Relaxed point defects in Si2AlP (I-42d)

Each is one defect in a periodic cell, named by the atoms that it adds and removes. Nearby atoms may have rearranged, and its site needn't be the most stable one. Unless it was free, the lattice is the bulk crystal's, which may come from another functional.

Al in place of one P atom (Al13P11Si24, charge +2), loosely relaxed in r2SCAN:
48
Lattice="2.7684 -8.3051 -5.4046 2.7684 8.3051 -5.4046 8.3051 -2.7684 5.4046" pbc="T T T"
Al 5.512 -2.728 -8.177
P 8.246 0.011 -8.107
Si 4.343 0.972 -6.961
Si 6.582 -0.997 -6.834
Si 4.183 -4.193 -6.749
Al 2.94 2.695 -5.455
P 5.529 -5.434 -5.362
Al 8.09 -2.564 -5.404
P 5.613 5.468 -5.395
Al 8.337 2.578 -5.267
Al 4.969 0.051 -4.781
Si 12.396 -4.163 -4.225
Si 4.295 -6.902 -4.115
Si 9.764 -1.333 -4.088
Si 6.721 -4.015 -4.001
Si 4.287 4.156 -4.029
Si 6.692 1.421 -3.873
Si 3.718 -1.712 -3.457
P 11.069 -2.82 -2.861
Al 2.783 -5.547 -2.736
Al 8.242 -5.464 -2.695
Al 8.3 0.02 -2.655
Al 2.724 0.399 -2.59
P 5.594 2.927 -2.599
P 5.446 -2.83 -2.467
Si 1.641 -1.682 -1.573
Si 9.769 -9.57 -1.455
Si 6.92 -7.07 -1.372
Si 9.706 -4.02 -1.374
Si 9.742 1.493 -1.356
Si 6.906 -1.478 -1.274
Si 6.906 4.239 -1.293
Si 4.194 -4.249 -1.204
Si 4.252 1.676 -1.23
Al 0.173 0.009 -0.187
P 8.306 -8.388 -0.082
P 8.281 2.814 -0.062
Al 11.007 -5.559 -0.001
P 8.311 -2.778 0
Al 5.551 0.058 0.076
Si 9.53 -7.016 1.278
Si 7.051 -4.18 1.332
Si 9.52 -1.287 1.285
Si 4.01 -1.355 1.352
Si 7.033 1.509 1.363
P 8.344 -5.576 2.62
Al 5.563 -2.736 2.649
P 8.323 0.126 2.674

Al in place of one P atom (Al13P11Si24, charge -2), relaxed in r2SCAN:
48
Lattice="2.7684 -8.3051 -5.4046 2.7684 8.3051 -5.4046 8.3051 -2.7684 5.4046" pbc="T T T"
Al 5.505 0.008 -10.747
Al 5.548 -2.731 -8.114
Al 5.474 2.771 -8.096
Si 6.953 -1.232 -6.835
Si 4.017 1.315 -6.797
Si 4.146 -4.233 -6.742
P 5.508 -5.538 -5.399
Al 8.223 -2.716 -5.425
Al 5.495 0.036 -5.412
P 11.025 0.004 -5.401
P 5.53 5.532 -5.392
Al 8.292 2.751 -5.303
Si 9.698 -1.337 -4.068
Si 4.275 -6.92 -4.013
Si 6.778 -4.146 -4.043
Si 12.267 -4.108 -3.997
Si 4.254 -1.455 -3.983
Si 4.256 4.161 -4.043
Si 6.766 1.457 -3.948
P 5.591 -8.329 -2.742
Al 8.289 -5.529 -2.69
P 5.501 -2.828 -2.653
P 10.967 -2.694 -2.729
Al 2.763 -0.037 -2.691
Al 8.285 0.083 -2.665
P 11.076 2.771 -2.674
Al 8.305 5.541 -2.685
P 5.54 2.847 -2.643
Si 6.93 -1.522 -1.369
Si 4.144 1.527 -1.358
Si 9.679 -9.558 -1.323
Si 6.895 -7.021 -1.339
Si 4.14 -4.095 -1.295
Si 9.677 -4.014 -1.349
Si 1.362 -1.478 -1.294
Si 9.674 1.547 -1.279
Si 6.886 4.105 -1.278
Al 11.053 -5.509 0.029
P 8.298 -2.762 0.013
Al 5.561 0.011 -0.043
Al 11.056 0.038 0.002
P 8.272 2.818 0.021
Si 9.548 -6.904 1.321
Si 4.082 -1.375 1.313
Si 7.055 -4.145 1.377
Si 9.581 -1.373 1.365
Si 7.035 1.391 1.363
P 8.308 0.001 2.718

Al in place of one P atom (Al13P11Si24, charge +1, atomic moments summing to 0.4 μB), relaxed in r2SCAN:
48
Lattice="2.7684 -8.3051 -5.4046 2.7684 8.3051 -5.4046 8.3051 -2.7684 5.4046" pbc="T T T"
Al 5.478 -2.783 -8.167
Si 6.868 -1.267 -6.909
Si 4.095 1.303 -6.911
Si 4.149 -4.258 -6.745
P 5.522 -5.524 -5.395
Al 8.19 -2.671 -5.371
P 11.034 -0.011 -5.42
Al 2.796 2.754 -5.379
P 5.533 5.539 -5.389
Al 8.324 2.744 -5.309
Al 5.464 0.036 -5.243
Si 4.278 -6.922 -4.075
Si 12.295 -4.122 -4.071
Si 9.733 -1.323 -4.063
Si 4.293 4.145 -4.051
Si 6.774 -4.133 -4.034
Si 4.179 -1.54 -3.901
Si 6.772 1.528 -3.923
Al 2.774 -5.51 -2.75
P 5.539 -8.309 -2.728
Al 8.285 -5.525 -2.678
P 10.998 -2.75 -2.744
Al 2.766 0.038 -2.66
Al 8.285 0.045 -2.653
P 11.073 2.766 -2.683
P 5.511 -2.835 -2.591
P 5.545 2.888 -2.593
Si 9.687 -9.555 -1.363
Si 6.886 -7.031 -1.344
Si 4.129 -4.105 -1.282
Si 9.677 -4.022 -1.337
Si 1.379 -1.508 -1.327
Si 6.918 -1.512 -1.331
Si 4.17 1.549 -1.33
Si 9.664 1.536 -1.312
Si 6.913 4.157 -1.284
Al 11.055 -11.05 0.001
Al 11.049 -5.549 0.017
P 8.31 -2.758 0.024
Al 5.554 0.032 0
P 8.255 2.813 0.023
Si 9.506 -6.912 1.32
Si 4.054 -1.368 1.321
Si 7.054 -4.13 1.363
Si 9.567 -1.372 1.371
Si 7.033 1.406 1.376
Al 5.534 -2.736 2.697
P 8.311 0.021 2.711

Al in place of one P atom (Al13P11Si24, charge -1, atomic moments summing to 0.4 μB), relaxed in r2SCAN:
48
Lattice="2.7684 -8.3051 -5.4046 2.7684 8.3051 -5.4046 8.3051 -2.7684 5.4046" pbc="T T T"
Al 5.51 -2.755 -8.139
Si 6.928 -1.249 -6.887
Si 4.063 1.319 -6.86
Si 4.14 -4.24 -6.738
P 5.516 -5.534 -5.406
Al 13.808 -2.758 -5.352
Al 8.214 -2.701 -5.405
Al 5.511 0.02 -5.353
P 11.031 0.007 -5.405
Al 2.775 2.767 -5.376
P 5.534 5.533 -5.385
Al 8.307 2.763 -5.311
Si 9.708 -1.321 -4.068
Si 4.277 -6.915 -4.042
Si 6.771 -4.14 -4.043
Si 12.266 -4.112 -4.021
Si 4.234 -1.461 -3.97
Si 6.778 1.493 -3.951
Si 4.275 4.153 -4.044
P 5.579 -8.316 -2.746
Al 2.741 -5.512 -2.724
Al 8.285 -5.52 -2.686
P 10.97 -2.713 -2.731
Al 2.755 -0.038 -2.67
Al 8.277 0.07 -2.663
P 11.07 2.769 -2.661
P 5.5 -2.823 -2.643
P 5.537 2.852 -2.625
Si 6.923 -1.521 -1.362
Si 4.146 1.526 -1.353
Si 9.683 -9.556 -1.329
Si 6.892 -7.019 -1.34
Si 4.143 -4.088 -1.297
Si 9.674 -4.014 -1.34
Si 1.36 -1.487 -1.284
Si 9.672 1.524 -1.288
Si 6.897 4.114 -1.282
Al 11.051 -5.517 0.035
P 8.297 -2.76 0.02
Al 5.558 0.015 -0.034
P 8.266 2.804 0.025
Si 9.527 -6.892 1.324
Si 4.078 -1.373 1.316
Si 7.054 -4.139 1.38
Si 9.574 -1.385 1.381
Si 7.026 1.393 1.371
Al 5.536 -2.753 2.718
P 8.307 0.007 2.718

P in place of one Al atom (Al11P13Si24, charge -2), relaxed in r2SCAN:
48
Lattice="2.7684 -8.3051 -5.4046 2.7684 8.3051 -5.4046 8.3051 -2.7684 5.4046" pbc="T T T"
Al 5.587 -2.72 -8.195
Al 5.459 2.707 -8.228
Si 4.115 -4.196 -6.842
Si 6.948 -1.26 -6.779
Si 4.142 1.246 -6.791
P 5.47 -5.536 -5.502
P 5.521 -0.033 -5.451
Al 8.283 -2.769 -5.372
P 10.91 0.071 -5.405
Al 8.281 2.768 -5.366
Si 4.175 -6.997 -4.21
Si 12.561 -3.968 -4.182
Si 6.758 -4.184 -4.065
Si 4.229 -1.411 -4.09
Si 6.792 1.326 -4.05
Si 4.302 4.109 -4.052
Si 9.79 -1.383 -4.002
P 5.52 -8.314 -2.794
P 11.123 -2.791 -2.777
Al 2.774 0.004 -2.76
Al 8.333 -5.474 -2.679
P 5.506 -2.79 -2.712
P 5.566 2.744 -2.701
Al 8.301 -0.039 -2.644
Al 8.342 5.596 -2.462
Si 6.846 -6.96 -1.399
Si 4.168 -4.147 -1.416
Si 4.139 1.497 -1.374
Si 9.64 -3.873 -1.337
Si 1.584 -1.573 -1.331
Si 6.864 -1.511 -1.309
Si 9.71 1.507 -1.332
Si 6.911 4.023 -1.271
Si 9.736 -9.537 -1.021
P 0.254 -0.118 -0.234
Al 10.98 -5.502 -0.074
P 2.893 -2.866 0.015
Al 11.064 -0.054 -0.012
Al 5.543 0.05 0.022
P 8.406 2.822 0.02
P 8.166 -2.797 0.084
Si 9.491 -6.891 1.319
Si 9.504 -1.398 1.345
Si 4.144 -1.416 1.409
Si 7.098 1.43 1.404
Si 6.918 -4.123 1.5
P 8.311 -5.5 2.739
P 8.287 -0.037 2.743

P in place of one Al atom (Al11P13Si24, charge +1, atomic moments summing to 0.3 μB), relaxed in r2SCAN:
48
Lattice="2.7684 -8.3051 -5.4046 2.7684 8.3051 -5.4046 8.3051 -2.7684 5.4046" pbc="T T T"
P 8.251 -0.023 -8.154
Al 5.592 -2.78 -8.121
Al 5.471 2.785 -8.112
Si 4.138 -4.26 -6.779
Si 6.915 -1.275 -6.733
Si 4.151 1.264 -6.733
P 5.487 -5.574 -5.46
Al 8.293 -2.799 -5.396
P 5.517 -0.012 -5.397
P 11.012 0.033 -5.407
Al 2.775 2.78 -5.392
Al 8.303 2.768 -5.398
Si 4.165 -6.936 -4.088
Si 6.747 -4.189 -4.063
Si 12.431 -4.124 -4.084
Si 9.801 -1.387 -4.056
Si 6.802 1.371 -4.056
Si 4.317 4.142 -4.055
Si 4.249 -1.398 -4.037
P 11.126 -2.747 -2.75
Al 8.296 -5.533 -2.729
P 5.534 -2.777 -2.708
Al 2.761 0.017 -2.697
Al 8.308 -0.003 -2.706
P 5.56 2.753 -2.706
Al 8.321 5.532 -2.685
Si 6.875 -7.008 -1.392
Si 4.175 -4.063 -1.372
Si 9.712 -4.045 -1.396
Si 6.925 -1.503 -1.353
Si 4.167 1.492 -1.358
Si 9.709 1.5 -1.359
Si 1.41 -1.469 -1.257
Si 6.926 4.03 -1.346
Si 9.672 -9.58 -1.249
Al 11.065 -5.536 -0.012
P 2.817 -2.794 0.002
P 8.322 -2.769 -0.029
Al 5.565 0.021 0.002
P 8.351 2.784 -0.027
Si 7.053 -4.131 1.344
Si 9.567 -1.385 1.348
Si 9.535 -6.879 1.354
Si 4.057 -1.371 1.362
Si 7.078 1.399 1.379
P 8.3 -5.484 2.738
P 8.313 -0.041 2.733
P 8.301 -2.76 5.366

P in place of one Al atom (Al11P13Si24, charge -1, atomic moments summing to 0.3 μB), relaxed in r2SCAN:
48
Lattice="2.7684 -8.3051 -5.4046 2.7684 8.3051 -5.4046 8.3051 -2.7684 5.4046" pbc="T T T"
Al 5.602 -2.757 -8.155
Al 5.463 2.748 -8.18
Si 4.133 -4.232 -6.812
Si 6.935 -1.259 -6.76
Si 4.143 1.263 -6.761
P 5.476 -5.568 -5.485
Al 8.288 -2.778 -5.396
P 5.514 -0.021 -5.428
P 10.935 0.085 -5.415
Al 2.768 2.749 -5.392
Al 8.29 2.774 -5.375
Si 4.152 -6.977 -4.155
Si 6.754 -4.188 -4.08
Si 12.504 -4.066 -4.122
Si 4.233 -1.402 -4.059
Si 6.794 1.346 -4.053
Si 4.325 4.125 -4.053
Si 9.788 -1.368 -4.04
P 5.497 -8.317 -2.785
P 11.132 -2.755 -2.784
Al 8.312 -5.506 -2.719
P 5.524 -2.788 -2.718
Al 2.76 -0.009 -2.707
Al 8.303 -0.016 -2.675
P 5.564 2.743 -2.701
Al 8.34 5.581 -2.559
Si 6.838 -6.965 -1.407
Si 4.181 -4.117 -1.401
Si 9.688 -3.968 -1.384
Si 4.156 1.484 -1.363
Si 6.902 -1.513 -1.337
Si 9.712 1.503 -1.341
Si 6.919 4.029 -1.312
Si 1.492 -1.526 -1.246
Si 9.695 -9.527 -1.111
P 0.104 -0.066 -0.14
Al 11.029 -5.522 -0.046
P 2.88 -2.845 0.007
P 8.255 -2.79 0.023
Al 5.559 0.022 0.007
P 8.374 2.802 -0.002
Si 9.502 -6.874 1.341
Si 6.985 -4.119 1.435
Si 4.109 -1.402 1.387
Si 9.541 -1.399 1.358
Si 7.088 1.404 1.387
P 8.309 -5.484 2.749
P 8.297 -0.035 2.737

P in place of one Si atom (Al12P13Si23, charge -1), relaxed in r2SCAN:
48
Lattice="2.7684 -8.3051 -5.4046 2.7684 8.3051 -5.4046 8.3051 -2.7684 5.4046" pbc="T T T"
Al 5.541 -2.683 -8.205
P 8.294 -0.311 -7.913
Si 4.059 -4.081 -6.947
Si 4.209 1.268 -6.799
Si 6.884 -1.45 -6.578
P 5.388 -5.294 -5.577
P 5.516 -0.031 -5.391
P 11.096 -0.049 -5.388
Al 8.337 2.713 -5.421
Al 2.807 2.761 -5.426
Al 2.927 -8.147 -5.332
Al 8.317 -2.844 -5.261
P 4.575 -6.882 -4.1
Si 12.371 -4.011 -4.104
Si 4.288 4.165 -4.065
Si 6.718 -4.185 -4.044
Si 4.217 -1.369 -4.036
Si 9.814 -1.378 -4.004
Si 6.774 1.391 -4.05
Al 2.913 -5.669 -2.843
Al 8.195 -5.603 -2.709
P 5.512 -2.756 -2.709
P 11.062 -2.771 -2.69
Al 2.732 0.036 -2.69
Al 8.279 0.019 -2.688
P 5.524 2.785 -2.694
Si 4.184 -4.096 -1.39
Si 9.584 -4.02 -1.377
Si 9.709 1.503 -1.352
Si 9.754 -9.592 -1.34
Si 6.892 -7.196 -1.346
Si 1.415 -1.499 -1.298
Si 6.825 -1.428 -1.329
Si 4.037 1.627 -1.343
Si 6.928 4.056 -1.332
Al 11.001 -5.487 -0.033
P 2.819 -2.814 -0.022
P 8.231 -2.73 -0.022
Al 5.396 0.091 0.029
P 8.341 2.81 -0.012
Si 9.639 -6.988 1.348
Si 9.544 -1.367 1.323
Si 7.021 1.439 1.312
Si 7.082 -4.206 1.353
Si 4.061 -1.449 1.414
P 8.269 0.04 2.636
P 8.379 -5.573 2.708
Al 5.605 -2.813 2.713

Si in place of one Al atom (Al31P32Si65, charge +1), relaxed in r2SCAN:
128
Lattice="0 -11.0734 -10.8091 -11.0734 0 -10.8091 11.0734 0 -10.8091" pbc="T T T"
Si -1.383 -9.805 -28.352
P -5.525 -11.07 -27.024
Al 2.764 -8.296 -27.012
Si -4.27 -9.683 -25.666
Si 1.264 -9.683 -25.666
Si -1.259 -6.914 -25.664
Al -2.769 -11.07 -24.312
P 0.001 -8.302 -24.315
P 5.535 -8.305 -24.317
Al 2.761 -5.535 -24.316
Si -6.913 -9.567 -22.974
Si -1.386 -9.563 -22.969
Si 4.147 -9.563 -22.969
Si -4.147 -7.036 -22.962
Si 1.389 -7.044 -22.968
Si -1.379 -4.027 -22.972
Al -5.532 -11.07 -21.619
Al -0.001 -11.071 -21.62
Al 5.529 -11.072 -21.619
P -2.767 -8.303 -21.614
P 2.766 -8.306 -21.613
P 8.322 -8.325 -21.592
Al -5.538 -5.535 -21.61
Al 0.001 -5.539 -21.621
P 2.747 -2.744 -21.593
Si -9.635 -9.699 -20.273
Si -4.031 -9.688 -20.269
Si 1.505 -9.693 -20.268
Si 7.035 -9.696 -20.263
Si -7.066 -6.939 -20.266
Si -1.506 -6.916 -20.269
Si 4.034 -6.918 -20.273
Si 1.504 -4.166 -20.263
Si -4.011 -4.132 -20.266
Si -1.443 -1.368 -20.276
P -2.77 -11.069 -18.916
P 8.333 -11.058 -18.927
Al -5.541 -8.306 -18.92
Al -0.001 -8.304 -18.919
Al 5.534 -8.299 -18.909
Al 11.043 -8.284 -18.891
P -2.766 -5.533 -18.916
P 2.776 -5.539 -18.911
P 8.294 -5.529 -18.912
Al 0.023 -2.783 -18.89
Al 5.533 -2.766 -18.909
P 2.738 -0.011 -18.927
Si -6.938 -9.796 -17.575
Si -1.384 -9.807 -17.572
Si 4.16 -9.816 -17.57
Si -9.686 -6.787 -17.555
Si -4.163 -6.793 -17.575
Si 1.383 -6.802 -17.57
Si 6.916 -6.795 -17.562
Si -6.913 -4.276 -17.575
Si -1.39 -4.282 -17.553
Si 4.156 -4.273 -17.561
Si -4.139 -1.273 -17.577
Si 1.381 -1.265 -17.544
P -0.001 -11.072 -16.221
Al -2.775 -8.302 -16.229
Al 2.778 -8.301 -16.224
Al 8.302 -8.29 -16.201
P 0.001 -5.551 -16.203
P -5.538 -5.535 -16.213
P 5.536 -5.535 -16.206
Al -2.769 -2.771 -16.203
Al 2.769 -2.778 -16.201
P -0.001 0.001 -16.199
P 5.52 0.001 -16.214
Si -4.285 -9.673 -14.876
Si 1.265 -9.686 -14.882
Si -6.798 -6.916 -14.858
Si -1.279 -6.939 -14.851
Si 4.272 -6.922 -14.862
Si -4.28 -4.153 -14.859
Si 1.255 -4.156 -14.855
Si -9.799 -4.131 -14.853
Si 6.799 -4.147 -14.862
Si -6.792 -1.396 -14.875
Si -1.267 -1.387 -14.856
Si 4.266 -1.388 -14.856
Al 2.782 -11.048 -13.531
P 0.009 -8.335 -13.495
P 5.541 -8.296 -13.507
Al -2.768 -5.532 -13.507
Al 2.767 -5.538 -13.508
Al 8.302 -5.531 -13.508
P -5.538 -2.765 -13.508
P -0.003 -2.768 -13.505
P 5.531 -2.775 -13.507
Al 2.764 0.001 -13.503
Al 8.285 -0.019 -13.529
Si -4.13 -7.062 -12.167
Si 1.377 -7.042 -12.162
Si -6.947 -4.007 -12.168
Si -1.392 -4.025 -12.16
Si 4.145 -4.035 -12.153
Si -4.15 -1.506 -12.16
Si 1.384 -1.507 -12.158
Si 6.911 -1.503 -12.164
Si -1.38 -9.623 -12.146
Si -9.698 -1.446 -12.146
Si -0.001 -11.069 -10.809
P 2.74 -8.33 -10.825
Al -5.539 -5.533 -10.816
Al -0.004 -5.529 -10.812
P -2.77 -2.764 -10.804
P 2.765 -2.768 -10.805
P 8.33 -2.742 -10.825
Si -1.509 -6.901 -9.454
Si 1.504 -4.154 -9.459
Si -4.039 -4.148 -9.463
Si -7.041 -1.372 -9.454
Si -1.508 -1.377 -9.459
Si 4.027 -1.382 -9.46
P 2.765 -5.537 -8.107
Al -0.004 -2.765 -8.111
Al 5.536 -2.763 -8.112
P 2.768 -0.001 -8.106
Si -1.386 -4.266 -6.76
Si -4.163 -1.251 -6.761
Si 1.381 -1.263 -6.763
P -0.006 -5.52 -5.395
Al -2.782 -2.765 -5.415
Al 2.772 -2.767 -5.42
Si -1.269 -1.382 -4.072
P -0.011 -2.735 -2.688

Si in place of one P atom (Al32P31Si65, charge -1), relaxed in r2SCAN:
128
Lattice="0 -11.0734 -10.8091 -11.0734 0 -10.8091 11.0734 0 -10.8091" pbc="T T T"
Al -0.005 -11.072 -32.41
Si -1.409 -9.823 -28.382
Al 2.768 -8.305 -27.007
P -0.002 -5.542 -27.016
Si -4.257 -9.693 -25.673
Si 1.25 -9.649 -25.665
Si -1.267 -6.929 -25.668
Al 2.751 -11.038 -24.329
P -5.531 -8.312 -24.323
P 0.015 -8.282 -24.301
P 5.532 -8.307 -24.316
Al 2.767 -5.538 -24.317
P -0.002 -2.769 -24.313
Si -6.923 -9.564 -22.97
Si -1.387 -9.566 -22.99
Si 4.145 -9.567 -22.962
Si -4.151 -7.045 -22.97
Si 1.381 -7.024 -22.951
Si -1.396 -4.03 -22.968
Al 5.528 -11.07 -21.626
P -8.309 -8.311 -21.608
P -2.766 -8.311 -21.621
P 2.766 -8.299 -21.609
P 8.3 -8.303 -21.615
Al -0.004 -5.53 -21.612
P 2.766 -2.769 -21.615
Si -4.035 -9.691 -20.271
Si 1.499 -9.694 -20.272
Si 7.023 -9.695 -20.283
Si -7.044 -6.919 -20.266
Si -1.512 -6.917 -20.27
Si 4.03 -6.915 -20.26
Si -4.038 -4.156 -20.268
Si 1.497 -4.154 -20.271
Si -9.57 -9.693 -20.248
Si -1.512 -1.379 -20.25
P 8.28 -11.058 -18.926
Al -5.539 -8.307 -18.91
Al -0.004 -8.303 -18.917
Al 5.537 -8.302 -18.911
Al 11.038 -8.315 -18.903
P -8.313 -5.543 -18.911
P -2.766 -5.532 -18.912
P 2.763 -5.533 -18.912
P 8.305 -5.539 -18.911
Al 0.026 -2.754 -18.904
Al 5.527 -2.767 -18.911
Si -6.924 -9.811 -17.567
Si -1.385 -9.811 -17.566
Si 4.154 -9.811 -17.563
Si -9.7 -6.815 -17.564
Si -4.157 -6.794 -17.568
Si 1.375 -6.797 -17.565
Si 6.918 -6.797 -17.555
Si -6.923 -4.281 -17.566
Si -1.381 -4.259 -17.566
Si 4.149 -4.273 -17.555
Si -4.155 -1.263 -17.569
Si 1.403 -1.248 -17.572
Al -2.774 -8.305 -16.215
Al 2.766 -8.301 -16.215
Al 8.308 -8.305 -16.233
P -5.54 -5.538 -16.208
P -0.006 -5.533 -16.21
P 5.533 -5.536 -16.215
Al -2.775 -2.767 -16.197
Al 2.757 -2.765 -16.232
Al 8.3 -2.77 -16.213
P -5.535 0 -16.211
Si -0.004 0.001 -16.2
P 5.528 0 -16.208
Si -4.278 -9.689 -14.863
Si 1.262 -9.685 -14.862
Si -6.798 -6.924 -14.867
Si -1.268 -6.923 -14.864
Si 4.277 -6.926 -14.863
Si -9.813 -4.15 -14.863
Si -4.282 -4.15 -14.869
Si 1.259 -4.145 -14.861
Si 6.789 -4.148 -14.862
Si -6.802 -1.384 -14.864
Si -1.257 -1.423 -14.856
Si 4.25 -1.381 -14.862
P -0.003 -8.304 -13.506
Al -2.774 -5.533 -13.509
Al 2.763 -5.539 -13.516
Al 8.3 -5.535 -13.515
P -5.537 -2.765 -13.508
P -0.02 -2.791 -13.493
P 5.525 -2.763 -13.512
Al -2.758 -0.034 -13.521
Al 8.299 0.001 -13.505
Si -1.388 -9.57 -12.156
Si -4.153 -7.043 -12.163
Si 1.389 -7.044 -12.157
Si -6.927 -4.027 -12.164
Si 4.144 -4.032 -12.163
Si -9.691 -1.5 -12.154
Si -4.151 -1.503 -12.153
Si 1.383 -1.508 -12.181
Si 6.917 -1.51 -12.159
Si -1.387 -4.049 -12.144
Al -5.541 -5.534 -10.809
Al -0.003 -5.542 -10.803
Al 5.532 -5.538 -10.812
P -2.773 -2.774 -10.8
P 2.76 -2.766 -10.812
P 8.302 -2.764 -10.8
Al -5.536 -0.002 -10.817
Al -0.002 0 -10.827
Si -1.504 -6.917 -9.462
Si 1.505 -4.157 -9.459
Si -7.032 -1.376 -9.473
Si -1.503 -1.38 -9.463
Si 4.029 -1.385 -9.463
Si -4.036 -4.156 -9.45
Al -0.003 -2.771 -8.106
Al 5.53 -2.768 -8.101
P -8.288 -0.015 -8.116
P -2.772 -0.002 -8.106
P 2.767 -0.001 -8.107
Si -1.381 -4.276 -6.752
Si -4.161 -1.261 -6.753
Si 1.38 -1.263 -6.757
Al 2.768 -2.769 -5.404
P -0.003 -0.001 -5.401
Si -1.268 -1.388 -4.051
Al 2.766 0.001 -2.697
